Relaxed point defects in CdZnTeSe (R3m)

Each is one defect in a periodic cell, named by the atoms that it adds and removes. Nearby atoms may have rearranged, and its site needn't be the most stable one. Unless it was free, the lattice is the bulk crystal's, which may come from another functional.

As in place of one Se atom (AsCd12Se11Te12Zn12, charge +1), relaxed in r2SCAN+rVV10:
48
Lattice="-8.6165 2.4874 -7.0262 -2.1541 -8.7058 -7.0262 -10.7707 1.2437 7.0262" pbc="T T T"
Cd -10.81 -6.176 -13.986
Zn -10.795 -3.728 -10.63
Te -8.634 -4.968 -9.785
Te -12.963 -4.992 -9.746
Cd -14.976 -1.41 -7.102
Cd -8.49 -5.01 -6.953
Cd -10.68 -1.219 -7.026
Cd -12.872 -4.972 -6.917
Cd -17.25 -4.978 -6.593
Se -6.26 -6.247 -6.224
Se -15.031 -6.257 -6.119
Se -17.215 -2.455 -6.127
Se -12.809 -2.512 -6.087
Se -8.564 -2.494 -6.127
Se -10.767 1.236 -6.078
As -10.273 -6.513 -5.754
Zn -6.456 -6.228 -3.821
Zn -15.144 1.275 -3.846
Zn -15.186 -6.217 -3.656
Zn -17.27 -2.451 -3.652
Zn -8.591 -2.471 -3.698
Zn -4.332 -2.501 -3.687
Zn -12.992 -2.368 -3.656
Zn -6.536 1.268 -3.666
Zn -11.321 -5.897 -3.645
Zn -10.789 1.241 -3.646
Te -8.913 -7.286 -3.439
Te -6.476 -3.789 -2.857
Te -15.101 -3.712 -2.852
Te -2.182 -3.722 -2.797
Te -17.255 0.05 -2.845
Te -8.652 -0.004 -2.776
Te -4.398 -0.009 -2.838
Te -13.015 0.118 -2.819
Te -10.829 -3.558 -2.746
Cd -14.931 -3.692 -0.057
Cd -8.537 -0.078 0.04
Cd -17.193 -0.035 -0.04
Cd -12.925 -0.042 -0.033
Cd -4.284 -0.036 -0.029
Cd -10.777 -3.706 0.052
Se -6.388 -1.42 0.777
Se -15.061 -1.245 0.902
Se -10.77 -1.219 0.9
Se -17.281 2.455 0.89
Se -12.88 -4.971 0.979
Zn -10.812 -1.246 3.324
Te -10.938 1.218 4.294

As in place of one Se atom (AsCd24Se23Te24Zn24, charge -1), relaxed in r2SCAN+rVV10:
96
Lattice="12.9248 7.4621 0 12.9248 -7.4621 0 -4.3083 4.9748 -14.0523" pbc="T T T"
Se 4.3 0.005 -13.154
Se 12.932 0.005 -13.164
Se 10.766 3.726 -13.153
Se 15.083 3.734 -13.153
Se 19.385 3.728 -13.153
Se 8.612 7.447 -13.162
Se 8.622 -0.005 -13.14
Se -2.155 3.729 -13.149
Se 2.153 3.733 -13.146
Se 6.458 3.726 -13.146
Se 4.312 7.471 -13.144
Se 12.912 7.457 -13.138
Zn 4.311 -0.006 -10.715
Zn 8.616 -0.026 -10.697
Zn 12.92 0.001 -10.722
Zn -2.18 3.745 -10.702
Zn 2.141 3.736 -10.706
Zn 6.459 3.727 -10.707
Zn 10.761 3.724 -10.711
Zn 15.088 3.739 -10.712
Zn 19.405 3.744 -10.707
Zn 4.315 7.474 -10.707
Zn 8.609 7.47 -10.72
Zn 12.91 7.465 -10.7
Te 6.448 -1.238 -9.829
Te 10.788 -1.235 -9.83
Te -0.013 2.492 -9.832
Te 4.298 2.484 -9.84
Te 8.61 2.476 -9.832
Te 12.933 2.491 -9.846
Te 17.242 2.497 -9.829
Te 2.159 6.231 -9.84
Te 6.465 6.215 -9.835
Te 10.757 6.212 -9.838
Te 15.073 6.227 -9.835
Te 8.612 9.934 -9.832
Cd 6.558 -1.305 -6.985
Cd 10.68 -1.295 -6.982
Cd 15.087 -1.24 -7.019
Cd -0.027 2.501 -7.004
Cd 4.307 2.481 -7.017
Cd 8.615 2.456 -7.004
Cd 12.933 2.493 -7.023
Cd 17.26 2.505 -7.001
Cd 21.535 2.59 -6.984
Cd 6.466 6.214 -7.016
Cd 10.767 6.217 -7.017
Cd 15.082 6.222 -7.015
As 8.621 -2.492 -6.105
Se 12.942 -2.47 -6.139
Se 6.441 1.242 -6.137
Se 19.394 1.219 -6.132
Se 2.141 1.251 -6.126
Se 10.796 1.251 -6.138
Se 15.091 1.251 -6.127
Se 4.31 4.969 -6.125
Se 8.616 4.96 -6.127
Se 12.925 4.979 -6.124
Se 17.22 4.995 -6.132
Se 10.761 8.684 -6.136
Zn 8.619 -2.497 -3.751
Zn 12.909 -2.499 -3.706
Zn 17.231 -2.489 -3.688
Zn 2.151 1.242 -3.688
Zn 6.481 1.233 -3.704
Zn 10.75 1.237 -3.705
Zn 15.075 1.246 -3.688
Zn 19.383 1.262 -3.697
Zn 23.697 1.261 -3.703
Zn 8.614 4.978 -3.69
Zn 12.921 4.977 -3.687
Zn 17.245 4.967 -3.698
Te 10.772 -3.734 -2.792
Te 15.077 -3.73 -2.82
Te 4.313 -0.001 -2.822
Te 8.618 -0.009 -2.795
Te 12.917 -0.004 -2.831
Te 17.233 -0.002 -2.815
Te 21.541 0.006 -2.823
Te 6.462 3.727 -2.822
Te 10.77 3.729 -2.819
Te 15.078 3.736 -2.813
Te 19.388 3.733 -2.792
Te 12.921 7.462 -2.813
Cd 10.778 -3.74 -0.006
Cd 15.074 -3.739 -0.012
Cd -0.001 0 -0.003
Cd 4.305 -0.002 -0.011
Cd 8.617 0.007 -0.01
Cd 12.918 -0.01 -0.024
Cd 17.231 -0.001 -0.006
Cd 21.547 0.005 -0.013
Cd 6.469 3.732 -0.016
Cd 10.773 3.732 -0.012
Cd 15.073 3.732 -0.005
Cd 19.375 3.729 -0.005

As in place of one Se atom (AsCd24Se23Te24Zn24, atomic moments summing to 0.7 μB), relaxed in r2SCAN+rVV10:
96
Lattice="12.9248 7.4621 0 12.9248 -7.4621 0 -4.3083 4.9748 -14.0523" pbc="T T T"
Cd 10.767 1.237 -14.05
Cd 6.482 1.231 -14.036
Cd 15.071 1.239 -14.049
Cd 4.311 4.985 -14.023
Cd 10.77 8.712 -14.05
Se 4.304 0.006 -13.165
Se 2.15 3.73 -13.153
Se 10.774 3.728 -13.152
Se 15.078 3.731 -13.151
Se 19.386 3.734 -13.152
Se 8.618 7.455 -13.166
Se 12.932 7.47 -13.16
Se 8.629 -0.012 -13.122
Se 12.917 -0.01 -13.138
Se -2.154 3.733 -13.145
Se 6.466 3.727 -13.145
Se 4.308 7.477 -13.137
Zn 4.309 -0.001 -10.725
Zn 8.609 -0.021 -10.681
Zn 12.915 -0.005 -10.7
Zn -2.166 3.742 -10.705
Zn 2.142 3.728 -10.715
Zn 6.461 3.727 -10.708
Zn 10.759 3.729 -10.712
Zn 15.084 3.736 -10.713
Zn 19.405 3.75 -10.712
Zn 4.315 7.478 -10.705
Zn 8.623 7.464 -10.73
Zn 12.925 7.474 -10.72
Te 10.775 6.22 -9.851
Te 8.615 9.935 -9.859
Te 6.441 -1.237 -9.83
Te 10.762 -1.25 -9.797
Te -0.009 2.494 -9.835
Te 4.3 2.49 -9.848
Te 8.614 2.482 -9.831
Te 12.922 2.487 -9.839
Te 17.238 2.5 -9.835
Te 2.154 6.222 -9.844
Te 6.467 6.219 -9.846
Te 15.073 6.228 -9.849
Cd 6.492 -1.299 -6.989
Cd 10.723 -1.329 -6.966
Cd 15.079 -1.246 -7.035
Cd -0.031 2.477 -7.02
Cd 4.291 2.48 -7.032
Cd 8.591 2.457 -7.015
Cd 12.906 2.467 -7.027
Cd 17.24 2.492 -7.021
Cd 21.562 2.563 -7.041
Cd 6.462 6.21 -7.033
Cd 10.757 6.205 -7.035
Cd 15.044 6.221 -7.037
As 8.559 -2.508 -6.084
Se 12.941 -2.498 -6.118
Se 2.135 1.244 -6.127
Se 6.429 1.237 -6.129
Se 10.751 1.207 -6.121
Se 15.074 1.241 -6.127
Se 19.403 1.243 -6.146
Se 4.304 4.975 -6.128
Se 8.608 4.957 -6.126
Se 12.904 4.956 -6.123
Se 17.185 4.982 -6.136
Se 10.757 8.682 -6.131
Zn 12.939 -2.497 -3.688
Zn 17.237 -2.484 -3.695
Zn 8.693 -2.426 -3.718
Zn 2.145 1.238 -3.694
Zn 6.456 1.238 -3.702
Zn 15.081 1.246 -3.692
Zn 23.692 1.25 -3.702
Zn 10.775 1.254 -3.691
Zn 19.407 1.262 -3.716
Zn 8.603 4.972 -3.69
Zn 12.929 4.981 -3.69
Zn 17.242 4.977 -3.709
Te 19.412 3.754 -2.85
Te 10.792 -3.735 -2.789
Te 15.093 -3.733 -2.81
Te 4.303 -0.003 -2.819
Te 8.616 0.032 -2.778
Te 12.926 -0.001 -2.817
Te 17.247 0.015 -2.826
Te 21.542 0.001 -2.821
Te 6.456 3.727 -2.812
Te 10.773 3.74 -2.817
Te 15.085 3.733 -2.814
Te 12.92 7.466 -2.813
Cd 6.466 -3.725 -0.033
Cd 0.001 -0.001 0.001
Cd 4.305 -0.005 -0.009
Cd 12.925 -0.008 -0.005
Cd 17.234 0.003 -0.003
Cd 21.543 0.001 -0.007
Cd 10.772 3.735 0
